Relaxed point defects in ZrHf2N4 (Fd-3m)

Each is one defect in a periodic cell, named by the atoms that it adds and removes. Nearby atoms may have rearranged, and its site needn't be the most stable one. Unless it was free, the lattice is the bulk crystal's, which may come from another functional.

One N vacancy (Hf24N47Zr12, charge +3), loosely relaxed in r2SCAN:
83
Lattice="-9.0727 -4.5363 4.5363 -4.5363 4.5363 9.0727 -4.5363 9.0727 -4.5363" pbc="T T T"
Hf -4.523 6.795 -2.271
N -6.744 6.873 -2.192
N -11.307 4.461 -0.086
Hf -6.768 6.813 -0.064
N -4.623 6.891 -0.091
N -6.717 8.993 -0.094
Hf -2.299 2.264 -0.013
Hf -9.099 4.573 0.014
N -4.465 2.182 0.085
N -6.915 4.626 0.085
N -9.033 6.74 0.148
Zr -12.57 5.587 1.04
Zr -7.956 1.113 1.123
Zr -7.949 10.191 1.113
N -4.467 0.076 2.179
N -11.422 2.201 2.19
N -2.353 2.187 2.191
Hf -6.769 4.487 2.231
N -9.039 4.689 2.195
N -6.83 6.729 2.2
Hf -11.323 0.001 2.289
Hf -2.289 -0.004 2.256
Hf -4.512 2.243 2.278
N -6.751 2.338 2.339
N -4.64 4.449 2.338
N -13.696 4.462 2.305
Hf -8.816 6.841 2.311
N -9.148 -0.096 2.357
N -9.178 8.964 2.351
Zr -5.672 -1.131 3.412
Zr -10.202 3.419 3.407
Zr -5.628 7.973 3.43
N -9.161 -2.237 4.449
N -6.741 4.43 4.446
N -9.176 6.878 4.435
N -11.261 8.963 4.432
N -11.253 -0.095 4.463
Hf -6.83 2.29 4.478
N -4.635 2.334 4.455
Hf -4.542 4.523 4.531
Hf -13.595 4.574 4.513
Hf -9.054 -0.025 4.556
N -9.001 2.159 4.61
N -11.415 4.689 4.569
N -13.463 6.742 4.578
Hf -9.056 9.079 4.555
N -6.889 9.157 4.62
N -8.998 11.255 4.614
N -6.878 0.029 4.687
Hf -11.3 6.841 4.796
Zr -12.487 1.115 5.655
Zr -7.943 5.648 5.669
Zr -12.498 10.191 5.661
N -8.924 0.029 6.732
N -6.888 2.226 6.722
N -13.527 4.625 6.696
N -4.463 4.613 6.715
N -8.992 9.157 6.723
Hf -6.766 0.243 6.845
Hf -9.133 2.289 6.779
Hf -11.381 4.49 6.84
N -11.409 6.73 6.781
Hf -13.673 6.811 6.841
N -11.271 2.34 6.862
N -9.167 4.43 6.87
N -15.802 6.875 6.868
N -6.737 6.878 6.874
N -13.705 8.992 6.892
Zr -10.2 -1.131 7.937
Zr -5.658 3.434 7.954
Zr -10.181 7.974 7.984
N -9.157 2.334 8.975
N -11.273 4.448 8.969
N -13.702 6.89 8.987
N -11.432 0.075 9.144
N -13.527 2.182 9.146
Hf -11.334 2.242 9.102
Hf -9.079 4.523 9.068
N -6.895 4.614 9.148
Hf -15.882 6.795 9.089
Hf -11.355 -0.002 11.323
N -11.419 2.188 11.26
Hf -13.623 2.263 11.311

One N vacancy (Hf24N47Zr12, charge +1), loosely relaxed in r2SCAN:
83
Lattice="-9.0727 -4.5363 4.5363 -4.5363 4.5363 9.0727 -4.5363 9.0727 -4.5363" pbc="T T T"
Hf -4.531 6.798 -2.274
N -6.731 6.879 -2.19
N -11.276 4.463 -0.072
N -4.619 6.886 -0.083
N -6.72 8.989 -0.085
Hf -2.276 2.264 -0.003
Hf -9.088 4.551 0.008
Hf -6.79 6.803 -0.025
N -4.458 2.188 0.083
N -6.893 4.618 0.079
N -9.004 6.729 0.101
Zr -7.948 1.124 1.132
Zr -12.489 5.655 1.121
Zr -7.943 10.198 1.126
N -4.46 0.079 2.191
N -11.42 2.194 2.191
N -2.346 2.189 2.193
Hf -6.791 4.519 2.249
N -9.001 4.643 2.189
N -6.892 6.732 2.196
Hf -11.336 -0.002 2.274
Hf -2.275 -0.001 2.266
N -6.734 2.345 2.345
Hf -4.524 2.258 2.273
N -13.682 4.463 2.334
N -4.626 4.457 2.347
Hf -8.98 6.812 2.276
N -9.169 8.981 2.344
N -9.154 -0.088 2.353
Zr -5.675 -1.132 3.418
Zr -10.212 3.426 3.399
Zr -5.659 7.95 3.412
N -9.168 6.879 4.444
N -11.267 8.981 4.442
N -9.147 -2.209 4.464
N -11.258 -0.089 4.457
Hf -9.066 -0.012 4.545
Hf -6.822 2.281 4.511
N -4.625 2.344 4.456
N -6.727 4.448 4.452
Hf -4.535 4.531 4.535
Hf -13.603 4.551 4.521
Hf -9.075 9.068 4.536
N -6.889 0.073 4.639
N -9.003 2.188 4.609
N -11.423 4.644 4.61
N -13.51 6.729 4.608
Hf -11.336 6.814 4.629
N -6.891 9.153 4.616
N -8.997 11.258 4.615
Zr -12.478 1.124 5.663
Zr -7.944 5.659 5.667
Zr -12.486 10.197 5.667
N -8.971 0.074 6.722
N -6.883 2.181 6.729
N -13.531 4.618 6.717
N -4.458 4.614 6.722
N -11.414 6.733 6.717
N -8.995 9.153 6.72
Hf -6.799 0.093 6.81
Hf -9.1 2.279 6.79
Hf -11.36 4.519 6.82
Hf -13.636 6.801 6.821
N -11.267 2.346 6.878
N -9.159 4.449 6.884
N -15.801 6.879 6.881
N -6.731 6.878 6.88
N -13.697 8.989 6.892
Zr -10.192 -1.131 7.935
Zr -5.669 3.412 7.942
Zr -10.199 7.949 7.952
N -9.155 2.344 8.986
N -11.264 4.456 8.985
N -13.694 6.886 8.992
Hf -11.337 2.258 9.086
Hf -9.076 4.531 9.075
Hf -15.885 6.799 9.081
N -11.42 0.078 9.151
N -13.529 2.188 9.154
N -6.889 4.613 9.154
Hf -11.346 -0.001 11.335
N -11.418 2.189 11.265
Hf -13.613 2.263 11.334

One N vacancy (Hf24N47Zr12, charge +2, atomic moments summing to 0.5 μB), loosely relaxed in r2SCAN:
83
Lattice="-9.0727 -4.5363 4.5363 -4.5363 4.5363 9.0727 -4.5363 9.0727 -4.5363" pbc="T T T"
Hf -4.526 6.798 -2.272
N -6.737 6.876 -2.191
N -11.291 4.463 -0.077
N -4.62 6.886 -0.086
N -6.721 8.993 -0.092
Hf -2.289 2.261 -0.006
Hf -9.095 4.559 0.008
Hf -6.78 6.808 -0.048
N -4.463 2.187 0.083
N -6.902 4.622 0.081
N -9.015 6.733 0.122
Zr -7.951 1.117 1.13
Zr -12.517 5.635 1.093
Zr -7.948 10.195 1.119
N -4.462 0.079 2.184
N -11.421 2.198 2.19
N -2.349 2.188 2.192
Hf -6.781 4.501 2.24
N -9.017 4.663 2.19
N -6.866 6.731 2.197
Hf -11.329 0.001 2.282
Hf -2.281 -0.002 2.259
N -6.741 2.342 2.343
Hf -4.516 2.251 2.275
N -13.687 4.463 2.32
N -4.633 4.454 2.344
Hf -8.89 6.827 2.292
N -9.175 8.971 2.345
N -9.15 -0.095 2.355
Zr -5.671 -1.13 3.413
Zr -10.206 3.421 3.405
Zr -5.648 7.962 3.419
N -9.172 6.877 4.438
N -11.265 8.971 4.436
N -9.154 -2.222 4.457
N -11.256 -0.095 4.46
Hf -6.826 2.283 4.493
N -4.629 2.341 4.454
N -6.734 4.438 4.451
Hf -4.541 4.529 4.535
Hf -13.603 4.559 4.515
Hf -9.067 9.07 4.543
Hf -9.06 -0.021 4.55
N -9.002 2.173 4.61
N -11.422 4.663 4.594
N -13.49 6.734 4.597
N -6.891 9.155 4.618
N -8.995 11.256 4.615
N -6.883 0.054 4.659
Hf -11.318 6.828 4.721
Zr -12.481 1.117 5.659
Zr -7.942 5.654 5.668
Zr -12.492 10.195 5.663
N -8.952 0.055 6.728
N -6.884 2.199 6.727
N -13.529 4.622 6.708
N -4.462 4.612 6.721
N -11.413 6.731 6.744
N -8.993 9.155 6.72
Hf -6.784 0.177 6.827
Hf -9.118 2.283 6.785
Hf -11.37 4.501 6.83
Hf -13.658 6.808 6.831
N -11.269 2.342 6.87
N -9.16 4.439 6.877
N -15.802 6.876 6.874
N -6.733 6.88 6.878
N -13.703 8.993 6.89
Zr -10.198 -1.13 7.939
Zr -5.662 3.419 7.948
Zr -10.192 7.962 7.963
N -9.157 2.341 8.982
N -11.267 4.454 8.978
N -13.696 6.886 8.991
N -11.426 0.078 9.148
N -13.529 2.187 9.148
Hf -11.336 2.251 9.094
Hf -9.076 4.529 9.07
N -6.89 4.612 9.149
Hf -15.883 6.798 9.084
Hf -11.352 -0.002 11.329
N -11.418 2.188 11.262
Hf -13.617 2.261 11.322

One Hf vacancy (Hf23N48Zr12, charge -4), loosely relaxed in r2SCAN:
83
Lattice="-9.0727 -4.5363 4.5363 -4.5363 4.5363 9.0727 -4.5363 9.0727 -4.5363" pbc="T T T"
Hf -4.576 6.701 -2.362
Hf -6.775 9.067 -2.266
N -6.725 6.888 -2.196
N -11.244 4.487 -0.084
N -4.626 6.905 -0.059
N -6.717 8.979 -0.106
Hf -2.262 2.287 0.006
Hf -9.114 4.536 0.039
Hf -6.802 6.804 -0.002
N -4.445 2.176 0.101
N -6.889 4.629 0.104
N -8.978 6.702 0.057
Zr -7.99 1.117 1.121
Zr -7.927 10.2 1.09
Zr -12.453 5.658 1.153
N -9.173 8.977 2.085
N -4.454 0.077 2.198
N -11.429 2.17 2.174
N -2.34 2.202 2.208
N -8.989 4.587 2.171
N -6.879 6.719 2.191
N -6.73 2.332 2.326
Hf -4.535 2.268 2.266
Hf -6.83 4.538 2.265
N -4.615 4.459 2.336
N -9.135 -0.099 2.374
N -13.689 4.483 2.362
N -11.248 6.903 2.358
Hf -9.028 6.907 2.359
Hf -11.249 9.12 2.355
Zr -10.225 3.414 3.38
Zr -5.627 7.944 3.39
Zr -5.657 -1.12 3.454
N -4.624 2.359 4.432
N -6.701 4.437 4.446
N -9.17 6.637 4.436
N -11.521 8.977 4.432
N -9.142 -2.207 4.463
N -11.232 -0.099 4.468
Hf -9.071 -0.001 4.535
Hf -6.807 2.246 4.53
Hf -13.566 4.535 4.494
Hf -4.527 4.536 4.529
N -6.91 0.097 4.599
N -9 2.206 4.606
N -11.434 4.587 4.616
N -13.548 6.702 4.628
Hf -11.248 6.907 4.577
N -6.621 9.166 4.637
N -8.97 11.507 4.634
Zr -12.484 1.118 5.615
Zr -7.941 5.63 5.664
Zr -12.515 10.2 5.679
N -9.007 0.097 6.695
N -6.89 2.207 6.716
N -13.502 4.629 6.718
N -4.446 4.633 6.703
N -11.414 6.719 6.727
Hf -6.894 9.026 6.716
Hf -9.076 2.247 6.799
Hf -11.341 4.539 6.776
Hf -13.607 6.805 6.802
Hf -15.875 9.067 6.832
N -11.28 2.333 6.876
N -9.16 4.438 6.904
N -15.801 6.888 6.878
N -6.715 6.866 6.891
N -13.712 8.979 6.888
N -8.97 9.167 6.985
Zr -10.152 -1.12 7.948
Zr -5.663 3.441 7.944
Zr -10.216 7.944 7.98
N -9.173 2.359 8.981
N -11.269 4.459 8.99
Hf -15.963 6.697 9.027
N -13.667 6.905 8.979
Hf -11.338 2.267 9.072
Hf -9.078 4.536 9.078
N -11.408 0.077 9.151
N -13.505 2.176 9.16
N -6.903 4.634 9.161
N -11.398 2.202 11.265
Hf -13.601 2.289 11.342

One Hf vacancy (Hf23N48Zr12, charge -3, atomic moments summing to 0.7 μB), loosely relaxed in r2SCAN:
83
Lattice="-9.0727 -4.5363 4.5363 -4.5363 4.5363 9.0727 -4.5363 9.0727 -4.5363" pbc="T T T"
Hf -4.573 6.728 -2.375
Hf -6.783 9.074 -2.27
N -6.726 6.893 -2.195
N -11.245 4.486 -0.087
N -4.624 6.9 -0.072
N -6.713 8.978 -0.102
Hf -2.267 2.283 0.002
Hf -9.115 4.536 0.044
Hf -6.803 6.803 -0.001
N -4.451 2.178 0.098
N -6.891 4.628 0.098
N -8.982 6.709 0.069
Zr -7.984 1.123 1.124
Zr -12.459 5.66 1.147
Zr -7.912 10.209 1.088
N -9.167 8.972 2.094
N -4.456 0.078 2.2
N -11.432 2.178 2.174
N -2.341 2.205 2.204
N -8.987 4.585 2.174
N -6.879 6.715 2.193
N -6.728 2.331 2.327
Hf -4.535 2.268 2.267
Hf -6.824 4.534 2.266
N -4.614 4.458 2.332
N -9.145 -0.091 2.367
N -13.692 4.485 2.36
N -11.246 6.892 2.36
Hf -9.031 6.879 2.371
Hf -11.254 9.101 2.352
Zr -5.661 -1.124 3.447
Zr -10.219 3.409 3.388
Zr -5.623 7.934 3.377
N -4.616 2.356 4.436
N -6.698 4.435 4.445
N -9.161 6.634 4.445
N -11.512 8.972 4.439
N -9.147 -2.203 4.458
N -11.238 -0.091 4.459
Hf -9.071 -0.002 4.534
Hf -6.799 2.253 4.53
Hf -13.563 4.536 4.49
Hf -4.525 4.535 4.525
N -6.904 0.091 4.61
N -8.993 2.2 4.613
N -11.433 4.586 4.621
N -13.536 6.709 4.624
Hf -11.235 6.88 4.574
N -6.63 9.171 4.632
N -8.981 11.51 4.624
Zr -12.482 1.123 5.622
Zr -7.933 5.623 5.672
Zr -12.518 10.209 5.694
N -8.995 0.092 6.701
N -6.889 2.193 6.716
N -13.505 4.629 6.714
N -4.446 4.637 6.698
N -11.413 6.714 6.726
Hf -6.887 9.041 6.72
Hf -9.076 2.253 6.807
Hf -11.338 4.533 6.784
Hf -13.607 6.804 6.802
Hf -15.876 9.074 6.824
N -11.278 2.33 6.878
N -9.159 4.436 6.907
N -15.801 6.893 6.88
N -6.717 6.878 6.889
N -13.708 8.979 6.893
N -8.974 9.172 6.976
Zr -10.158 -1.123 7.945
Zr -5.673 3.449 7.933
Zr -10.229 7.934 7.982
N -9.169 2.356 8.99
N -11.273 4.458 8.993
Hf -15.979 6.726 9.033
N -13.679 6.9 8.981
N -11.405 0.078 9.149
Hf -11.338 2.267 9.071
Hf -9.081 4.535 9.08
N -13.508 2.178 9.154
N -6.907 4.637 9.159
N -11.401 2.205 11.264
Hf -13.604 2.284 11.338

One Zr vacancy (Hf24N48Zr11, charge -4), loosely relaxed in r2SCAN:
83
Lattice="-9.0727 -4.5363 4.5363 -4.5363 4.5363 9.0727 -4.5363 9.0727 -4.5363" pbc="T T T"
Hf -4.544 6.861 -2.266
Hf -6.757 9.056 -2.253
N -6.759 6.847 -2.18
N -11.139 4.332 -0.213
Hf -2.213 2.27 -0.004
Hf -9.124 4.526 -0.005
Hf -6.812 6.788 0.011
N -4.613 6.852 -0.05
N -6.751 8.979 -0.046
N -4.493 2.175 0.091
N -6.862 4.613 0.087
N -8.982 6.722 0.084
Zr -7.922 1.126 1.126
Zr -7.946 10.208 1.127
N -4.52 0.055 2.211
N -11.425 2.178 2.188
N -2.373 2.18 2.191
N -8.979 4.619 2.185
N -6.858 6.72 2.19
N -9.156 -0.053 2.31
Hf -4.549 2.248 2.269
N -4.621 4.434 2.343
Hf -6.809 4.543 2.263
Hf -9.132 6.81 2.271
Hf -11.331 9.029 2.277
N -6.736 2.355 2.356
N -9.123 9.022 2.357
N -13.816 4.339 2.465
N -11.146 7.016 2.461
Zr -5.718 -1.171 3.445
Zr -10.242 3.443 3.367
Zr -5.669 7.943 3.402
N -9.272 -2.065 4.336
N -6.703 4.469 4.441
N -11.298 -0.053 4.452
Hf -9.083 -0.052 4.523
Hf -6.815 2.282 4.545
N -4.63 2.352 4.451
Hf -13.616 4.526 4.48
Hf -4.518 4.53 4.528
Hf -11.335 6.81 4.473
N -9.123 6.878 4.485
N -11.252 9.022 4.486
Hf -9.061 9.08 4.548
N -6.894 0.113 4.619
N -9.005 2.252 4.604
N -11.423 4.619 4.629
N -13.524 6.722 4.628
N -6.889 9.129 4.621
N -8.995 11.251 4.616
Zr -12.482 1.125 5.688
Zr -7.939 5.648 5.666
Zr -12.485 10.207 5.661
N -8.989 0.115 6.712
N -6.868 2.257 6.74
N -13.52 4.613 6.743
N -4.446 4.613 6.698
N -8.987 9.134 6.72
Hf -9.062 2.283 6.793
Hf -11.345 4.543 6.799
N -11.418 6.72 6.75
Hf -13.594 6.789 6.795
Hf -15.863 9.059 6.845
Hf -6.817 9.081 6.791
N -11.252 2.355 6.873
N -9.166 4.471 6.903
N -15.787 6.849 6.854
N -6.757 6.871 6.853
N -13.657 8.979 6.858
Zr -10.16 -1.172 7.888
Zr -10.205 7.943 7.938
Zr -5.634 3.451 7.977
N -9.16 2.351 8.978
N -11.267 4.432 8.988
N -13.66 6.853 8.995
N -11.396 0.054 9.083
N -13.518 2.176 9.116
Hf -11.339 2.246 9.06
Hf -9.083 4.53 9.085
Hf -15.875 6.853 9.066
N -6.913 4.613 9.164
N -11.417 2.18 11.236
Hf -13.612 2.27 11.393

One interstitial N atom (Hf24N49Zr12, charge +1), loosely relaxed in r2SCAN:
85
Lattice="-9.0727 -4.5363 4.5363 -4.5363 4.5363 9.0727 -4.5363 9.0727 -4.5363" pbc="T T T"
Hf -4.533 6.786 -2.249
N -6.731 6.874 -2.195
N -11.284 4.442 -0.102
N -4.636 6.89 -0.083
N -6.76 9.01 -0.052
N -4.452 2.181 0.04
Hf -2.258 2.244 -0.028
Hf -9.067 4.533 -0.017
Hf -6.828 6.824 -0.017
N -6.893 4.607 0.075
N -8.998 6.705 0.08
Zr -7.953 1.108 1.09
Zr -12.459 5.659 1.14
Zr -8.023 10.231 1.159
N -4.455 0.074 2.158
N -11.402 2.177 2.201
N -2.346 2.189 2.172
Hf -4.502 2.273 2.208
Hf -6.791 4.543 2.228
N -8.991 4.58 2.18
N -6.88 6.687 2.187
Hf -11.333 8.925 2.22
N -9.142 -0.087 2.338
Hf -2.278 0 2.264
N -6.728 2.313 2.313
N -13.694 4.446 2.329
N -4.623 4.459 2.31
Hf -9.043 6.758 2.297
N -11.248 6.874 2.343
N -9.108 8.883 2.39
Zr -5.643 -1.149 3.378
Zr -10.2 3.389 3.409
Zr -5.678 7.936 3.38
N -4.592 2.375 4.348
N -9.137 -2.225 4.436
N -11.24 -0.089 4.449
Hf -6.8 2.207 4.353
N -11.249 8.999 4.409
Hf -9.074 -0.036 4.514
N -6.717 4.387 4.456
Hf -13.629 4.541 4.525
Hf -4.534 4.523 4.5
N -9.148 6.841 4.479
Hf -9.058 9.04 4.54
N -6.876 0.057 4.604
N -8.955 2.16 4.616
N -11.435 4.616 4.599
N -13.525 6.723 4.598
Hf -11.335 6.786 4.563
N -6.869 9.14 4.621
N -8.944 11.221 4.672
Zr -12.496 1.119 5.628
Zr -12.466 10.203 5.637
Zr -7.92 5.623 5.671
N -5.794 2.009 6.559
N -8.96 0.062 6.703
N -13.529 4.613 6.708
N -4.406 4.664 6.675
N -11.426 6.717 6.708
N -8.983 9.136 6.736
Hf -9.227 2.219 6.754
Hf -11.366 4.552 6.803
Hf -13.631 6.8 6.782
Hf -6.801 9.057 6.799
N -11.286 2.333 6.852
N -9.158 4.404 6.856
N -15.817 6.876 6.867
N -6.708 6.864 6.87
N -13.679 8.984 6.869
N -6.922 2.404 6.984
Zr -10.206 -1.144 7.924
Zr -10.212 7.93 7.926
Zr -5.43 3.546 8.085
N -9.155 2.323 8.943
N -11.253 4.447 8.967
Hf -9.042 4.501 9.035
N -13.686 6.876 8.964
N -11.41 0.082 9.125
N -13.526 2.198 9.119
Hf -11.354 2.265 9.081
Hf -15.859 6.784 9.087
N -6.892 4.643 9.184
N -11.398 2.198 11.232
Hf -11.326 0.006 11.31
Hf -13.603 2.269 11.303

One interstitial N atom (Hf24N49Zr12, charge +3), loosely relaxed in r2SCAN:
85
Lattice="-9.0727 -4.5363 4.5363 -4.5363 4.5363 9.0727 -4.5363 9.0727 -4.5363" pbc="T T T"
Hf -4.514 6.798 -2.208
N -6.729 6.875 -2.15
Hf -6.825 9.073 -2.209
N -11.23 4.434 -0.105
N -4.591 6.898 -0.05
N -6.692 9.007 -0.053
Hf -2.304 2.315 -0.008
Hf -9.073 4.591 0.045
Hf -6.755 6.813 -0.022
N -4.443 2.18 0.11
N -6.863 4.636 0.116
N -8.976 6.761 0.166
Zr -13.199 4.957 0.408
Zr -7.911 1.134 1.133
Zr -7.915 10.223 1.139
N -11.948 6.176 1.676
N -4.445 0.075 2.202
N -11.411 2.197 2.196
N -2.355 2.192 2.206
N -8.977 4.708 2.231
N -6.802 6.754 2.23
N -9.142 -0.066 2.339
Hf -11.328 0.023 2.275
Hf -4.5 2.247 2.295
N -6.721 2.363 2.341
Hf -6.764 4.513 2.259
N -11.269 6.812 2.319
Hf -8.808 6.87 2.327
N -13.716 4.43 2.375
N -4.61 4.456 2.401
N -9.163 9.026 2.369
Zr -5.666 -1.149 3.432
Zr -10.212 3.444 3.395
Zr -5.606 7.984 3.449
N -9.198 -2.169 4.408
N -11.236 9.025 4.437
N -11.266 -0.068 4.462
Hf -9.067 -0.028 4.537
Hf -6.848 2.271 4.463
N -4.628 2.356 4.494
N -6.702 4.445 4.497
Hf -4.531 4.515 4.541
Hf -13.566 4.586 4.529
N -9.145 6.967 4.459
Hf -9.059 9.127 4.547
N -6.883 0.058 4.648
N -9.016 2.196 4.588
N -11.379 4.709 4.627
N -13.44 6.759 4.623
N -6.885 9.183 4.615
N -8.975 11.469 4.634
Hf -11.279 6.869 4.795
Zr -12.469 1.132 5.696
Zr -7.935 5.686 5.67
Zr -12.473 10.215 5.689
N -6.962 2.153 6.641
N -8.955 0.055 6.721
N -13.489 4.634 6.74
N -8.989 9.183 6.72
Hf -6.795 0.177 6.808
Hf -9.14 2.269 6.756
Hf -11.346 4.514 6.842
Hf -13.62 6.812 6.846
N -11.371 6.754 6.8
Hf -15.819 9.081 6.78
N -11.262 2.363 6.886
N -9.108 4.443 6.902
N -4.425 4.64 6.917
N -15.75 6.882 6.881
N -6.739 6.904 6.867
N -13.663 9.005 6.919
Zr -5.784 3.317 7.819
Zr -10.174 -1.15 7.937
Zr -10.155 7.983 7.998
N -9.111 2.357 8.976
N -11.204 4.456 8.996
N -13.657 6.901 9.011
Hf -11.313 2.245 9.107
Hf -9.064 4.516 9.074
Hf -15.816 6.796 9.096
N -11.402 0.074 9.16
N -13.497 2.181 9.162
N -6.686 4.638 9.184
N -11.399 2.198 11.252
Hf -13.614 2.316 11.302

One interstitial N atom (Hf24N49Zr12, charge -1), loosely relaxed in r2SCAN:
85
Lattice="-9.0727 -4.5363 4.5363 -4.5363 4.5363 9.0727 -4.5363 9.0727 -4.5363" pbc="T T T"
Hf -4.544 6.792 -2.267
N -6.729 6.866 -2.201
N -11.265 4.448 -0.087
N -4.629 6.889 -0.093
N -6.756 9.004 -0.066
N -4.443 2.182 0.017
Hf -2.265 2.239 -0.016
Hf -9.065 4.523 -0.014
Hf -6.82 6.813 0.006
N -6.889 4.604 0.075
N -8.998 6.701 0.073
Zr -7.939 1.125 1.129
Zr -12.468 5.669 1.139
Zr -8.034 10.231 1.161
N -2.317 2.165 2.135
Hf -2.288 0.001 2.249
N -4.459 0.062 2.158
N -11.408 2.18 2.195
Hf -4.552 2.261 2.223
N -8.979 4.558 2.178
N -6.86 6.672 2.178
N -9.14 -0.089 2.347
Hf -11.328 -0.007 2.281
N -6.71 2.316 2.346
N -13.693 4.444 2.335
Hf -6.813 4.52 2.259
N -4.615 4.455 2.305
Hf -9.086 6.768 2.281
N -11.252 6.886 2.343
Hf -11.278 9.101 2.273
N -9.011 8.832 2.413
Zr -5.655 -1.14 3.388
Zr -10.204 3.389 3.411
Zr -5.682 7.935 3.38
N -4.465 2.395 4.293
N -9.13 -2.214 4.431
N -11.239 -0.094 4.448
N -11.222 9.003 4.442
Hf -9.049 -0.028 4.534
N -6.694 4.421 4.465
Hf -13.639 4.542 4.524
Hf -4.499 4.522 4.486
Hf -11.356 6.798 4.531
N -9.149 6.83 4.481
Hf -9.029 9.022 4.539
N -6.864 0.065 4.617
N -8.997 2.158 4.594
Hf -6.747 2.26 4.56
N -11.443 4.618 4.602
N -13.531 6.728 4.597
N -6.856 9.146 4.631
N -8.952 11.237 4.645
Zr -12.487 1.117 5.634
Zr -12.477 10.207 5.637
Zr -7.928 5.623 5.681
N -5.762 1.943 6.458
N -8.998 0.042 6.714
N -13.547 4.62 6.707
N -4.41 4.648 6.695
N -11.439 6.726 6.705
N -8.975 9.138 6.736
Hf -9.141 2.23 6.771
N -7.094 2.286 6.833
Hf -11.355 4.538 6.787
Hf -13.625 6.797 6.792
N -11.307 2.341 6.859
N -9.199 4.45 6.865
N -15.816 6.879 6.871
N -6.712 6.87 6.857
N -13.676 8.99 6.871
Zr -10.226 -1.147 7.918
Zr -10.214 7.935 7.92
Zr -5.525 3.43 7.961
N -9.188 2.344 8.993
N -11.27 4.466 8.975
Hf -9.062 4.511 9.032
N -13.684 6.873 8.971
N -11.401 0.101 9.141
N -13.53 2.198 9.124
Hf -11.349 2.282 9.061
N -6.897 4.609 9.145
Hf -15.868 6.792 9.083
N -11.409 2.197 11.247
Hf -11.328 0.013 11.32
Hf -13.61 2.267 11.314

One interstitial N atom (Hf24N49Zr12, charge -3), loosely relaxed in r2SCAN:
85
Lattice="-9.0727 -4.5363 4.5363 -4.5363 4.5363 9.0727 -4.5363 9.0727 -4.5363" pbc="T T T"
Hf -4.555 6.781 -2.292
N -6.73 6.841 -2.224
N -11.259 4.453 -0.079
N -4.64 6.886 -0.102
N -6.752 8.948 -0.135
N -4.442 2.183 0.008
Hf -2.265 2.216 -0.017
Hf -9.059 4.522 -0.016
Hf -6.82 6.811 0.008
N -6.893 4.586 0.078
N -9.004 6.696 0.073
Zr -12.473 5.669 1.133
Zr -7.937 1.138 1.153
Zr -7.976 10.266 1.188
N -4.462 0.058 2.145
N -2.305 2.147 2.117
Hf -2.288 -0.019 2.228
N -11.409 2.187 2.205
Hf -4.58 2.239 2.211
N -8.98 4.542 2.181
N -6.858 6.656 2.171
Hf -11.309 0.001 2.315
N -13.69 4.434 2.326
Hf -6.826 4.494 2.286
N -4.631 4.462 2.282
Hf -9.111 6.768 2.272
N -11.255 6.88 2.342
N -9.136 -0.083 2.361
N -6.707 2.31 2.374
N -8.936 8.786 2.467
Zr -5.654 -1.124 3.397
Zr -10.207 3.395 3.421
Zr -5.693 7.931 3.372
N -4.379 2.445 4.237
N -9.129 -2.207 4.436
N -11.228 -0.092 4.46
Hf -8.99 -0.052 4.53
N -6.689 4.429 4.477
Hf -13.658 4.533 4.507
Hf -4.468 4.532 4.458
Hf -11.376 6.819 4.489
N -9.164 6.798 4.495
N -11.209 8.996 4.462
N -6.846 0.077 4.637
N -8.992 2.161 4.593
N -11.467 4.614 4.599
N -13.555 6.736 4.587
Hf -8.993 8.986 4.56
N -6.832 9.144 4.65
N -8.943 11.19 4.649
Hf -6.663 2.291 4.729
Zr -12.512 1.111 5.617
Zr -12.493 10.217 5.614
Zr -7.935 5.613 5.702
N -5.327 1.814 6.331
N -9.003 0.042 6.719
Hf -9.241 2.169 6.703
N -13.599 4.65 6.69
N -4.41 4.656 6.66
N -11.465 6.744 6.698
N -9.267 4.494 6.847
Hf -11.375 4.558 6.786
Hf -13.622 6.811 6.79
N -8.962 9.127 6.763
Hf -6.655 0.221 6.854
N -11.434 2.377 6.889
N -15.793 6.926 6.905
N -6.721 6.882 6.86
N -13.676 9.012 6.875
N -7.341 2.38 7.001
Zr -5.559 3.263 7.804
Zr -10.244 -1.145 7.902
Zr -10.221 7.923 7.919
N -11.287 4.493 8.977
Hf -9.025 4.475 8.986
N -13.679 6.878 8.978
N -11.388 0.124 9.139
N -13.562 2.217 9.139
Hf -11.363 2.327 9.066
N -9.264 2.353 9.057
N -6.898 4.593 9.106
Hf -15.874 6.796 9.084
Hf -11.336 0.031 11.325
Hf -13.621 2.241 11.304
N -11.435 2.215 11.279
